Relaxed structures: Ru(0001) on AlF3(11−20) (rhombohedral trifluoride structure)

The metal film is strained to fit the substrate, and the learned potential PET-MAD placed it. DFT then relaxed the substrate's upper half and the film's two nearest planes, with the rest of the film rigid.

The substrate's slab alone (16 Al and 48 F atoms), relaxed in r2SCAN+rVV10:
64
Lattice="-6.9337 0 0 -0.5675 -9.9883 0 0 0 29.6762" pbc="T T F"
F -4.503 -9.116 5.5
F -6.75 -5.866 5.501
F -4.22 -4.122 5.5
F -6.466 -0.872 5.501
F -2.018 -4.994 6.392
F -1.734 0 6.392
Al -4.049 -9.931 6.85
Al -7.205 -5.051 6.85
Al -3.765 -4.937 6.85
Al -6.921 -0.057 6.85
F -5.485 -4.995 7.476
F -5.201 0 7.476
F -0.776 -8.458 7.646
F -3.543 -6.525 7.646
F -0.492 -3.464 7.646
F -3.259 -1.53 7.646
F -3.602 -8.957 8.248
F -0.717 -6.025 8.249
F -3.318 -3.963 8.248
F -0.434 -1.031 8.249
F -5.626 -7.491 8.707
F -5.343 -2.497 8.707
Al -7.353 -7.519 9.167
Al -3.899 -7.463 9.167
Al -7.069 -2.525 9.167
Al -3.616 -2.469 9.167
F -2.159 -7.491 9.636
F -1.876 -2.497 9.636
F -7.094 -8.992 10.129
F -4.158 -5.99 10.129
F -6.81 -3.998 10.129
F -3.874 -0.996 10.129
F -4.277 -8.463 10.636
F -6.975 -6.522 10.636
F -3.994 -3.467 10.636
F -6.692 -1.526 10.636
F -2.017 -4.993 11.102
F -1.733 0 11.11
Al -4.039 -9.957 11.579
Al -7.213 -5.026 11.576
Al -3.754 -4.963 11.576
Al -6.929 -0.031 11.579
F -5.484 -4.995 12.027
F -5.2 -0.001 12.027
F -0.859 -8.528 12.504
F -3.451 -6.46 12.489
F -0.579 -3.529 12.49
F -3.175 -1.461 12.503
F -3.687 -9.025 13.106
F -0.636 -5.954 13.103
F -3.399 -4.033 13.104
F -0.346 -0.966 13.107
F -5.625 -7.49 13.246
F -5.341 -2.496 13.258
Al -7.342 -7.541 13.894
Al -3.906 -7.431 13.888
Al -7.06 -2.562 13.889
Al -3.622 -2.445 13.895
F -2.159 -7.499 14.353
F -1.872 -2.494 14.355
F -4.361 -6.582 15.218
F -6.607 -3.415 15.22
F -6.869 -8.333 15.258
F -4.089 -1.649 15.258

The substrate's slab alone (16 Al and 48 F atoms), relaxed in r2SCAN+rVV10:
64
Lattice="-6.9337 0 0 -0.5675 -9.9883 0 0 0 29.6762" pbc="T T F"
F -4.503 -9.116 5.5
F -6.75 -5.866 5.501
F -4.22 -4.122 5.5
F -6.466 -0.872 5.501
F -2.018 -4.994 6.392
F -1.734 0 6.392
Al -4.049 -9.931 6.85
Al -7.205 -5.051 6.85
Al -3.765 -4.937 6.85
Al -6.921 -0.057 6.85
F -5.485 -4.995 7.476
F -5.201 0 7.476
F -0.776 -8.458 7.646
F -3.543 -6.525 7.646
F -0.492 -3.464 7.646
F -3.259 -1.53 7.646
F -3.602 -8.957 8.248
F -0.717 -6.025 8.249
F -3.318 -3.963 8.248
F -0.434 -1.031 8.249
F -5.626 -7.491 8.707
F -5.343 -2.497 8.707
Al -7.353 -7.519 9.167
Al -3.899 -7.463 9.167
Al -7.069 -2.525 9.167
Al -3.616 -2.469 9.167
F -2.159 -7.491 9.636
F -1.876 -2.497 9.636
F -7.094 -8.992 10.129
F -4.158 -5.99 10.129
F -6.81 -3.998 10.129
F -3.874 -0.996 10.129
F -4.276 -8.46 10.637
F -6.976 -6.522 10.637
F -3.992 -3.466 10.637
F -6.693 -1.528 10.637
F -2.018 -4.995 11.107
F -1.734 0 11.107
Al -4.039 -9.957 11.578
Al -7.213 -5.026 11.578
Al -3.755 -4.963 11.578
Al -6.93 -0.032 11.578
F -5.485 -4.994 12.027
F -5.201 0 12.027
F -0.86 -8.526 12.497
F -3.459 -6.456 12.498
F -0.577 -3.532 12.497
F -3.175 -1.462 12.498
F -3.686 -9.024 13.104
F -0.633 -5.959 13.104
F -3.402 -4.029 13.104
F -0.349 -0.965 13.104
F -5.626 -7.491 13.265
F -5.342 -2.497 13.265
Al -7.346 -7.551 13.893
Al -3.906 -7.433 13.894
Al -7.062 -2.556 13.893
Al -3.623 -2.439 13.894
F -2.159 -7.491 14.355
F -1.875 -2.497 14.355
F -6.889 -8.377 15.238
F -4.364 -6.612 15.241
F -6.605 -3.383 15.238
F -4.08 -1.618 15.241

The strained film alone (44 Ru atoms), relaxed in r2SCAN+rVV10:
44
Lattice="-6.9337 0 0 -0.5675 -9.9883 0 0 0 29.6762" pbc="T T F"
Ru -2.196 -9.722 17.571
Ru -4.666 -8.814 17.571
Ru -7.136 -7.906 17.571
Ru -2.672 -6.998 17.571
Ru -5.142 -6.089 17.571
Ru -0.678 -5.181 17.571
Ru -3.148 -4.273 17.571
Ru -5.617 -3.365 17.571
Ru -1.153 -2.457 17.571
Ru -3.623 -1.549 17.571
Ru -6.093 -0.641 17.571
Ru -0.687 -9.401 19.621
Ru -3.157 -8.493 19.621
Ru -5.626 -7.585 19.621
Ru -1.162 -6.677 19.621
Ru -3.632 -5.769 19.621
Ru -6.102 -4.861 19.621
Ru -1.638 -3.953 19.621
Ru -4.108 -3.045 19.621
Ru -6.577 -2.137 19.621
Ru -2.114 -1.229 19.621
Ru -4.583 -0.321 19.621
Ru -2.199 -9.722 21.75
Ru -4.669 -8.814 21.75
Ru -7.139 -7.906 21.75
Ru -2.675 -6.998 21.75
Ru -5.145 -6.09 21.75
Ru -0.681 -5.182 21.75
Ru -3.15 -4.274 21.75
Ru -5.62 -3.366 21.75
Ru -1.156 -2.458 21.75
Ru -3.626 -1.55 21.75
Ru -6.096 -0.642 21.75
Ru -0.711 -9.42 23.878
Ru -3.181 -8.512 23.878
Ru -5.651 -7.603 23.878
Ru -1.187 -6.696 23.878
Ru -3.657 -5.788 23.878
Ru -6.126 -4.88 23.878
Ru -1.662 -3.971 23.878
Ru -4.132 -3.063 23.878
Ru -6.602 -2.155 23.878
Ru -2.138 -1.247 23.878
Ru -4.608 -0.339 23.878
